Relaxed structures from a DFT study of interstitial Zn at the 30° Shockley partial in Si (Fd-3m)

They can include metastable forms and reference structures, such as a clean host or a free molecule. Learned potentials proposed many of the starting structures, and made any amorphous part.

The defect in the dipole's cell (Si576Zn, charge +1), relaxed in r2SCAN:
577
Lattice="20.5541 -18.8822 0.9265 19.5229 18.8822 -0.7957 0 0 15.3992" pbc="T T T"
Si 11.992 9.028 -0.317
Si 27.567 9.823 -0.266
Si 16.498 5.889 -0.151
Si 25.382 6.67 -0.178
Si 25.362 9.02 -0.186
Si 14.232 9.808 -0.199
Si 14.26 12.175 -0.175
Si 16.549 3.532 -0.086
Si 23.226 3.53 -0.075
Si 23.172 5.883 -0.127
Si 18.724 6.667 -0.124
Si 18.706 9.025 -0.138
Si 20.929 9.806 -0.135
Si 20.939 12.163 -0.105
Si 23.158 12.949 -0.133
Si 16.501 12.952 -0.112
Si 23.195 15.306 -0.065
Si 21.017 2.741 -0.049
Si 16.564 15.311 -0.035
Si 18.804 16.106 -0.014
Si 12.378 -0.41 0.141
Si 18.912 -0.397 0.08
Si 14.55 0.39 0.067
Si 21.118 0.386 0.058
Si 25.751 -2.75 0.247
Si 12.421 -2.778 0.266
Si 28.082 -6.668 0.403
Si 10.288 -6.035 0.435
Si 10.283 -3.726 0.436
Si 30.324 -3.47 0.445
Si 30.321 -5.863 0.515
Si 8.048 -6.727 0.554
Si 5.878 -2.772 0.67
Si 32.594 -2.727 0.839
Si 5.954 -0.391 0.847
Si 3.789 0.411 0.942
Si 39.558 -0.409 1.073
Si 37.368 0.398 1.129
Si 4.065 2.765 1.165
Si 6.333 3.531 1.244
Si 32.85 -0.379 1.311
Si 6.378 5.896 1.32
Si 33.12 3.604 1.441
Si 33.135 5.944 1.483
Si 8.626 6.648 1.52
Si 28.702 6.712 1.605
Si 28.689 9.052 1.629
Si 10.878 9.834 1.584
Si 9.185 -0.623 1.716
Si 10.949 2.695 1.681
Si 30.914 2.858 1.655
Si 13.135 5.88 1.681
Si 26.506 5.893 1.733
Si 15.357 9.03 1.739
Si 24.253 9.799 1.748
Si 24.349 2.743 1.848
Si 13.173 3.517 1.762
Si 26.55 3.538 1.782
Si 19.841 5.882 1.81
Si 15.366 6.668 1.759
Si 22.059 6.664 1.798
Si 22.037 9.017 1.786
Si 17.589 9.809 1.784
Si 24.254 12.149 1.774
Si 17.608 12.169 1.815
Si 19.837 12.952 1.829
Si 28.852 -0.386 1.918
Si 24.473 0.389 1.937
Si 17.678 2.745 1.862
Si 19.896 3.526 1.866
Si 19.891 15.31 1.905
Si 22.115 16.107 1.884
Si 15.594 -0.399 2.041
Si 22.268 -0.401 1.976
Si 11.245 0.369 2.037
Si 17.8 0.391 2.002
Si 17.967 -16.114 2.101
Si 20.192 -15.319 2.081
Si 20.176 -3.535 2.112
Si 15.724 -2.754 2.128
Si 22.394 -2.754 2.116
Si 20.242 -12.961 2.154
Si 15.823 -12.159 2.207
Si 22.471 -12.178 2.17
Si 15.822 -9.809 2.232
Si 22.488 -9.818 2.198
Si 18.038 -9.026 2.194
Si 24.72 -9.04 2.245
Si 18.015 -6.673 2.18
Si 24.709 -6.677 2.222
Si 13.57 -5.906 2.243
Si 20.233 -5.891 2.17
Si 13.526 -3.552 2.192
Si 26.902 -3.527 2.212
Si 11.388 -9.066 2.349
Si 26.941 -5.891 2.3
Si 9.169 -2.883 2.327
Si 29.13 -2.711 2.297
Si 30.909 0.604 2.306
Si 29.201 -9.852 2.403
Si 11.375 -6.728 2.371
Si 31.455 -6.669 2.471
Si 6.942 -5.955 2.498
Si 6.961 -3.617 2.545
Si 33.702 -5.911 2.668
Si 7.257 0.367 2.697
Si 33.76 -3.546 2.751
Si 36.022 -2.774 2.826
Si 2.721 -0.406 2.86
Si 0.532 0.4 2.916
Si 36.301 -0.421 3.048
Si 34.15 0.408 3.176
Si 7.478 2.707 3.152
Si 34.21 2.78 3.325
Si 32.029 6.716 3.426
Si 9.748 3.434 3.537
Si 29.796 3.711 3.541
Si 9.753 5.825 3.479
Si 29.79 6.021 3.542
Si 11.994 9.026 3.537
Si 11.988 6.647 3.581
Si 27.582 9.811 3.581
Si 14.316 2.737 3.728
Si 27.657 2.765 3.708
Si 16.493 5.885 3.701
Si 23.181 5.882 3.719
Si 18.719 6.665 3.727
Si 25.393 6.672 3.666
Si 18.705 9.024 3.711
Si 25.368 9.023 3.661
Si 14.231 9.811 3.654
Si 20.929 9.807 3.714
Si 14.254 12.181 3.681
Si 20.945 12.165 3.743
Si 16.496 12.953 3.743
Si 23.167 12.952 3.715
Si 27.71 0.397 3.824
Si 21.025 2.742 3.799
Si 16.542 3.526 3.767
Si 23.234 3.528 3.771
Si 16.556 15.313 3.825
Si 23.217 15.31 3.781
Si 18.794 16.106 3.844
Si 18.952 -0.395 3.918
Si 25.533 -0.4 3.904
Si 14.437 0.387 3.948
Si 21.157 0.389 3.896
Si 21.278 -16.114 4.001
Si 23.519 -15.32 4.023
Si 19.055 -2.75 4.026
Si 12.224 -0.428 4.047
Si 16.892 -15.307 4.051
Si 16.922 -12.952 4.116
Si 23.578 -12.961 4.098
Si 19.141 -12.169 4.088
Si 19.148 -9.812 4.117
Si 21.371 -9.032 4.12
Si 21.351 -6.675 4.104
Si 16.903 -5.892 4.106
Si 23.577 -5.898 4.131
Si 16.847 -3.539 4.052
Si 23.526 -3.541 4.063
Si 12.414 -2.774 4.122
Si 25.747 -2.747 4.101
Si 25.819 -12.186 4.162
Si 12.509 -9.834 4.245
Si 25.845 -9.818 4.184
Si 14.714 -9.029 4.166
Si 14.692 -6.679 4.156
Si 28.085 -9.039 4.3
Si 28.093 -6.659 4.252
Si 10.244 -5.915 4.292
Si 10.224 -3.554 4.299
Si 30.35 -3.454 4.287
Si 8.045 -6.725 4.404
Si 30.333 -5.842 4.352
Si 5.919 -2.791 4.513
Si 6.134 -0.429 4.636
Si 32.634 -2.734 4.663
Si 3.926 0.393 4.747
Si 30.939 0.62 4.758
Si 32.991 -0.404 5.046
Si 39.503 -0.409 4.962
Si 37.311 0.396 5.029
Si 4.085 2.757 5.005
Si 6.347 3.521 5.077
Si 6.386 5.89 5.162
Si 33.135 3.621 5.264
Si 33.141 5.956 5.331
Si 30.933 2.875 5.382
Si 8.632 6.647 5.365
Si 10.875 9.842 5.432
Si 10.921 2.681 5.546
Si 13.126 5.869 5.536
Si 28.696 6.725 5.501
Si 28.687 9.061 5.501
Si 13.158 3.501 5.617
Si 26.543 3.545 5.632
Si 26.5 5.898 5.589
Si 15.36 6.66 5.611
Si 22.061 6.663 5.643
Si 15.355 9.024 5.588
Si 22.037 9.017 5.634
Si 17.588 9.804 5.634
Si 24.252 9.798 5.596
Si 24.249 12.147 5.628
Si 28.984 -0.361 5.69
Si 17.682 2.746 5.708
Si 24.344 2.745 5.705
Si 19.898 3.528 5.712
Si 19.843 5.883 5.656
Si 17.611 12.165 5.662
Si 19.841 12.951 5.676
Si 19.898 15.309 5.749
Si 22.125 16.108 5.725
Si 15.629 -0.4 5.846
Si 22.248 -0.401 5.85
Si 17.825 0.393 5.822
Si 24.446 0.391 5.824
Si 20.186 -15.317 5.939
Si 17.96 -16.116 5.962
Si 20.239 -12.959 6.008
Si 22.468 -12.173 6.023
Si 22.488 -9.812 6.049
Si 18.04 -9.024 6.046
Si 18.014 -6.671 6.034
Si 20.231 -5.89 6.023
Si 13.532 -3.555 6.04
Si 20.175 -3.535 5.964
Si 15.729 -2.754 5.969
Si 22.391 -2.754 5.968
Si 11.089 0.35 5.987
Si 15.829 -12.152 6.054
Si 15.824 -9.804 6.083
Si 24.722 -9.033 6.096
Si 24.716 -6.669 6.071
Si 13.575 -5.908 6.085
Si 26.95 -5.879 6.147
Si 26.919 -3.511 6.06
Si 29.156 -2.692 6.134
Si 11.388 -9.067 6.174
Si 11.378 -6.731 6.172
Si 29.202 -9.852 6.252
Si 31.446 -6.656 6.321
Si 9.144 -2.873 6.305
Si 6.936 -5.959 6.352
Si 6.944 -3.622 6.425
Si 33.692 -5.899 6.524
Si 33.733 -3.53 6.608
Si 35.996 -2.767 6.681
Si 2.782 -0.405 6.659
Si 0.589 0.399 6.729
Si 7.092 0.396 6.65
Si 36.163 -0.403 6.937
Si 9.142 -0.621 6.96
Si 7.449 2.726 7.022
Si 33.959 0.419 7.051
Si 34.162 2.782 7.172
Si 9.746 5.831 7.332
Si 32.03 6.721 7.276
Si 9.733 3.443 7.394
Si 29.844 3.564 7.374
Si 29.827 5.92 7.384
Si 11.984 6.65 7.431
Si 11.992 9.031 7.384
Si 27.567 9.825 7.432
Si 16.499 5.889 7.549
Si 25.381 6.674 7.516
Si 25.361 9.023 7.511
Si 14.231 9.811 7.5
Si 14.257 12.179 7.524
Si 27.841 0.42 7.623
Si 14.33 2.736 7.575
Si 21.016 2.742 7.649
Si 27.659 2.768 7.551
Si 16.55 3.532 7.614
Si 23.225 3.53 7.622
Si 23.171 5.884 7.571
Si 18.725 6.667 7.576
Si 18.706 9.025 7.562
Si 20.93 9.806 7.564
Si 20.94 12.163 7.595
Si 23.159 12.949 7.567
Si 16.499 12.953 7.587
Si 23.196 15.305 7.636
Si 25.63 -0.395 7.726
Si 16.558 15.312 7.665
Si 18.801 16.106 7.686
Si 21.292 -16.115 7.844
Si 12.378 -0.41 7.84
Si 18.911 -0.397 7.777
Si 14.55 0.389 7.767
Si 21.116 0.387 7.754
Si 16.864 -15.317 7.903
Si 23.531 -15.323 7.863
Si 23.583 -12.963 7.942
Si 19.133 -12.173 7.94
Si 16.838 -3.536 7.903
Si 23.531 -3.535 7.91
Si 19.046 -2.751 7.876
Si 25.757 -2.745 7.947
Si 16.911 -12.959 7.967
Si 25.825 -12.192 8.007
Si 19.147 -9.815 7.967
Si 25.846 -9.823 8.031
Si 14.708 -9.031 8.017
Si 21.371 -9.032 7.971
Si 14.682 -6.681 8.009
Si 21.355 -6.674 7.953
Si 16.893 -5.891 7.958
Si 23.582 -5.893 7.98
Si 12.422 -2.778 7.965
Si 12.494 -9.816 8.097
Si 28.084 -9.04 8.149
Si 28.088 -6.659 8.103
Si 10.288 -6.035 8.135
Si 10.283 -3.726 8.136
Si 30.327 -3.443 8.147
Si 30.323 -5.835 8.207
Si 8.048 -6.726 8.254
Si 5.879 -2.773 8.37
Si 32.598 -2.718 8.532
Si 5.956 -0.392 8.548
Si 3.792 0.411 8.642
Si 39.552 -0.408 8.773
Si 37.358 0.396 8.829
Si 4.067 2.765 8.865
Si 6.334 3.532 8.943
Si 32.827 -0.378 8.979
Si 6.378 5.896 9.02
Si 33.117 3.61 9.135
Si 33.136 5.949 9.182
Si 8.627 6.649 9.219
Si 30.904 2.891 9.336
Si 28.698 6.722 9.308
Si 28.687 9.059 9.331
Si 10.875 9.841 9.281
Si 9.187 -0.624 9.416
Si 10.95 2.695 9.38
Si 13.136 5.88 9.38
Si 26.501 5.905 9.43
Si 15.356 9.031 9.438
Si 24.253 9.799 9.447
Si 24.346 2.746 9.546
Si 13.173 3.517 9.462
Si 26.541 3.554 9.475
Si 19.842 5.882 9.509
Si 15.366 6.669 9.459
Si 22.059 6.664 9.498
Si 22.037 9.017 9.486
Si 17.589 9.809 9.484
Si 24.254 12.149 9.474
Si 17.606 12.169 9.514
Si 19.836 12.952 9.529
Si 28.827 -0.372 9.626
Si 24.469 0.391 9.63
Si 17.678 2.744 9.561
Si 19.896 3.526 9.565
Si 19.888 15.31 9.604
Si 22.113 16.107 9.583
Si 15.595 -0.399 9.74
Si 22.265 -0.4 9.67
Si 11.246 0.369 9.737
Si 17.8 0.391 9.701
Si 17.966 -16.116 9.801
Si 20.191 -15.32 9.781
Si 20.174 -3.535 9.809
Si 15.724 -2.753 9.827
Si 22.39 -2.753 9.812
Si 20.241 -12.962 9.854
Si 15.824 -12.156 9.907
Si 22.471 -12.178 9.869
Si 15.823 -9.807 9.931
Si 22.487 -9.818 9.898
Si 18.038 -9.026 9.894
Si 24.72 -9.039 9.944
Si 18.015 -6.672 9.88
Si 24.709 -6.676 9.921
Si 13.57 -5.905 9.943
Si 20.232 -5.89 9.869
Si 13.526 -3.552 9.892
Si 26.9 -3.524 9.915
Si 30.892 0.63 9.907
Si 26.94 -5.888 10
Si 9.17 -2.883 10.027
Si 29.123 -2.699 10.001
Si 29.2 -9.851 10.103
Si 11.388 -9.064 10.05
Si 11.375 -6.726 10.072
Si 31.448 -6.657 10.167
Si 6.943 -5.957 10.199
Si 6.962 -3.618 10.246
Si 33.696 -5.903 10.367
Si 33.738 -3.537 10.446
Si 7.258 0.367 10.397
Si 36.008 -2.774 10.522
Si 2.722 -0.407 10.559
Si 0.531 0.399 10.613
Si 36.279 -0.419 10.746
Si 34.11 0.384 10.842
Si 7.478 2.707 10.851
Si 34.197 2.763 11.013
Si 32.029 6.715 11.126
Si 9.748 3.434 11.237
Si 29.791 3.718 11.234
Si 9.753 5.826 11.178
Si 29.788 6.026 11.242
Si 11.992 9.029 11.233
Si 11.988 6.648 11.278
Si 27.582 9.81 11.285
Si 14.317 2.737 11.428
Si 27.644 2.788 11.399
Si 16.493 5.885 11.4
Si 23.181 5.883 11.42
Si 18.72 6.665 11.426
Si 25.392 6.675 11.367
Si 18.705 9.024 11.411
Si 25.367 9.025 11.362
Si 14.23 9.814 11.352
Si 20.93 9.807 11.414
Si 14.251 12.184 11.379
Si 20.945 12.165 11.443
Si 16.494 12.953 11.442
Si 23.167 12.951 11.414
Si 27.671 0.429 11.498
Si 21.025 2.742 11.498
Si 16.543 3.526 11.466
Si 23.233 3.529 11.471
Si 16.547 15.313 11.522
Si 23.216 15.309 11.48
Si 18.787 16.106 11.541
Si 18.952 -0.395 11.617
Si 25.511 -0.399 11.601
Si 14.438 0.387 11.648
Si 21.156 0.389 11.594
Si 21.278 -16.115 11.7
Si 16.882 -15.316 11.747
Si 23.519 -15.321 11.722
Si 19.054 -2.75 11.725
Si 12.225 -0.428 11.747
Si 16.917 -12.958 11.815
Si 23.577 -12.961 11.798
Si 19.137 -12.173 11.787
Si 19.145 -9.815 11.816
Si 21.369 -9.034 11.819
Si 21.349 -6.676 11.803
Si 16.902 -5.892 11.806
Si 23.575 -5.898 11.83
Si 16.847 -3.539 11.752
Si 23.516 -3.541 11.759
Si 12.415 -2.774 11.823
Si 25.734 -2.745 11.796
Si 25.819 -12.187 11.862
Si 12.509 -9.835 11.946
Si 25.844 -9.819 11.883
Si 14.713 -9.029 11.866
Si 14.692 -6.68 11.856
Si 28.084 -9.04 12
Si 28.091 -6.66 11.951
Si 10.245 -5.914 11.993
Si 10.224 -3.554 12
Si 30.336 -3.452 11.991
Si 8.046 -6.726 12.107
Si 30.328 -5.842 12.056
Si 5.919 -2.791 12.212
Si 6.134 -0.429 12.335
Si 32.618 -2.738 12.375
Si 3.926 0.393 12.445
Si 30.916 0.613 12.352
Si 39.5 -0.409 12.655
Si 37.308 0.398 12.72
Si 4.085 2.756 12.704
Si 32.96 -0.408 12.754
Si 6.347 3.521 12.777
Si 6.386 5.889 12.861
Si 33.13 3.603 12.958
Si 33.138 5.943 13.028
Si 30.927 2.853 13.063
Si 8.631 6.646 13.064
Si 10.875 9.839 13.13
Si 10.922 2.682 13.245
Si 13.126 5.87 13.234
Si 28.699 6.716 13.207
Si 28.689 9.054 13.205
Si 13.158 3.502 13.316
Si 26.539 3.549 13.333
Si 26.498 5.9 13.291
Si 15.36 6.661 13.309
Si 22.061 6.663 13.344
Si 15.354 9.025 13.286
Si 22.036 9.017 13.334
Si 17.588 9.805 13.333
Si 24.252 9.797 13.298
Si 24.249 12.146 13.328
Si 28.958 -0.359 13.364
Si 17.683 2.746 13.408
Si 24.342 2.745 13.406
Si 19.899 3.527 13.412
Si 19.844 5.882 13.356
Si 17.61 12.165 13.361
Si 19.84 12.951 13.375
Si 19.896 15.31 13.446
Si 22.123 16.108 13.423
Si 15.63 -0.4 13.546
Si 22.242 -0.403 13.55
Si 17.826 0.393 13.523
Si 24.437 0.391 13.525
Si 20.183 -15.318 13.637
Si 17.956 -16.116 13.658
Si 20.237 -12.96 13.707
Si 22.466 -12.174 13.722
Si 22.486 -9.815 13.748
Si 18.038 -9.027 13.745
Si 18.013 -6.673 13.734
Si 20.23 -5.892 13.722
Si 13.532 -3.556 13.741
Si 20.172 -3.537 13.663
Si 15.73 -2.754 13.669
Si 22.388 -2.755 13.668
Si 11.089 0.35 13.687
Si 15.825 -12.158 13.753
Si 15.822 -9.808 13.782
Si 24.72 -9.036 13.796
Si 24.712 -6.673 13.771
Si 13.575 -5.909 13.786
Si 26.945 -5.886 13.847
Si 26.896 -3.519 13.752
Si 29.136 -2.707 13.837
Si 11.388 -9.069 13.875
Si 11.378 -6.732 13.872
Si 29.201 -9.854 13.951
Si 31.445 -6.662 14.022
Si 9.143 -2.872 14.005
Si 6.936 -5.959 14.053
Si 6.943 -3.621 14.125
Si 33.691 -5.901 14.227
Si 33.732 -3.532 14.312
Si 7.092 0.396 14.349
Si 35.996 -2.768 14.383
Si 2.78 -0.405 14.357
Si 0.586 0.399 14.425
Si 36.181 -0.406 14.634
Si 9.142 -0.62 14.66
Si 7.449 2.725 14.722
Si 33.978 0.413 14.759
Zn 30.988 -0.701 14.936
Si 34.162 2.779 14.873
Si 9.745 5.831 15.032
Si 32.03 6.711 14.974
Si 9.732 3.443 15.093
Si 29.854 3.526 15.078
Si 29.833 5.892 15.086
Si 11.984 6.649 15.13
Si 27.658 2.758 15.248
Si 27.825 0.41 15.318
Si 14.329 2.737 15.274
Si 25.615 -0.401 15.426
Si 21.29 -16.115 15.543
Si 16.863 -15.318 15.602
Si 23.529 -15.324 15.562
Si 23.582 -12.964 15.641
Si 19.133 -12.174 15.639
Si 16.839 -3.537 15.604
Si 23.526 -3.538 15.611
Si 19.047 -2.751 15.577
Si 16.911 -12.96 15.666
Si 25.823 -12.195 15.706
Si 19.146 -9.816 15.666
Si 25.843 -9.827 15.73
Si 14.707 -9.035 15.716
Si 21.37 -9.033 15.67
Si 14.681 -6.684 15.709
Si 21.353 -6.675 15.652
Si 16.892 -5.892 15.657
Si 23.58 -5.896 15.68
Si 12.493 -9.823 15.796
Si 28.081 -9.046 15.848
